Relaxed structures: Pd4Ag

A uniaxial stress strained Pd4Ag along [11-20]. Positive strain is tensile. Indices refer to the conventional cell of the ordered crystal (R-3m). On the cubic axes of the simpler crystal in which Pd and Ag aren't told apart, [11-20] is of the type <110>. The atoms and the rest of the lattice relaxed, so that the only stress is the imposed one.

Pd4Ag (R-3m), relaxed in r2SCAN (VASP):
{"group": "R-3m", "cell": {"a": 2.782, "c": 34.427}, "sites": [["Ag", "3a", 0, 0, 0], ["Pd", "6c", 0, 0, 0.1995], ["Pd", "6c", 0, 0, 0.4013]]}

Pd4Ag (R-3m), -2% uniaxial strain along [11-20], relaxed in r2SCAN (VASP):
{"group": "C2/m", "cell": {"a": 4.867, "b": 2.726, "c": 11.668, "beta": 99.01}, "sites": [["Ag", "2a", 0, 0, 0], ["Pd", "4i", 0.0969, 0.5, 0.7961], ["Pd", "4i", 0.1986, 0, 0.5987]]}

Pd4Ag (R-3m), -2% uniaxial strain along [11-20], relaxed in PBEsol (VASP):
{"group": "C2/m", "cell": {"a": 4.811, "b": 2.697, "c": 11.545, "beta": 98.88}, "sites": [["Ag", "2a", 0, 0, 0], ["Pd", "4i", 0.0979, 0.5, 0.7961], ["Pd", "4i", 0.1993, 0, 0.5987]]}

Pd4Ag (R-3m), -1% uniaxial strain along [11-20], relaxed in r2SCAN (VASP):
{"group": "C2/m", "cell": {"a": 4.842, "b": 2.754, "c": 11.629, "beta": 98.49}, "sites": [["Ag", "2a", 0, 0, 0], ["Pd", "4i", 0.0978, 0.5, 0.7961], ["Pd", "4i", 0.1991, 0, 0.5987]]}

Pd4Ag (R-3m), -1% uniaxial strain along [11-20], relaxed in PBEsol (VASP):
{"group": "C2/m", "cell": {"a": 4.789, "b": 2.724, "c": 11.507, "beta": 98.43}, "sites": [["Ag", "2a", 0, 0, 0], ["Pd", "4i", 0.0983, 0.5, 0.7961], ["Pd", "4i", 0.1994, 0, 0.5987]]}

Pd4Ag (R-3m), +1% uniaxial strain along [11-20], relaxed in r2SCAN (VASP):
{"group": "C2/m", "cell": {"a": 4.794, "b": 2.809, "c": 11.545, "beta": 97.42}, "sites": [["Ag", "2a", 0, 0, 0], ["Pd", "4i", 0.0996, 0.5, 0.796], ["Pd", "4i", 0.2001, 0, 0.5986]]}

Pd4Ag (R-3m), +1% uniaxial strain along [11-20], relaxed in PBEsol (VASP):
{"group": "C2/m", "cell": {"a": 4.744, "b": 2.779, "c": 11.426, "beta": 97.48}, "sites": [["Ag", "2a", 0, 0, 0], ["Pd", "4i", 0.0991, 0.5, 0.7959], ["Pd", "4i", 0.1998, 0, 0.5986]]}

Pd4Ag (R-3m), +2% uniaxial strain along [11-20], relaxed in r2SCAN (VASP):
{"group": "C2/m", "cell": {"a": 4.769, "b": 2.837, "c": 11.502, "beta": 96.83}, "sites": [["Ag", "2a", 0, 0, 0], ["Pd", "4i", 0.1007, 0.5, 0.7959], ["Pd", "4i", 0.201, 0, 0.5986]]}

Pd4Ag (R-3m), +2% uniaxial strain along [11-20], relaxed in PBEsol (VASP):
{"group": "C2/m", "cell": {"a": 4.721, "b": 2.807, "c": 11.383, "beta": 96.97}, "sites": [["Ag", "2a", 0, 0, 0], ["Pd", "4i", 0.0995, 0.5, 0.7959], ["Pd", "4i", 0.2002, 0, 0.5986]]}

Pd4Ag (R-3m), +2% uniaxial strain along [11-20], other dimensions held, relaxed in r2SCAN (VASP):
{"group": "C2/m", "cell": {"a": 4.818, "b": 2.837, "c": 11.587, "beta": 97.97}, "sites": [["Ag", "2a", 0, 0, 0], ["Pd", "4i", 0.0999, 0.5, 0.7956], ["Pd", "4i", 0.2, 0, 0.5985]]}

Pd4Ag (R-3m), +2% uniaxial strain along [11-20], other dimensions held, relaxed in PBEsol (VASP):
{"group": "C2/m", "cell": {"a": 4.766, "b": 2.807, "c": 11.466, "beta": 97.96}, "sites": [["Ag", "2a", 0, 0, 0], ["Pd", "4i", 0.0995, 0.5, 0.7956], ["Pd", "4i", 0.1998, 0, 0.5985]]}
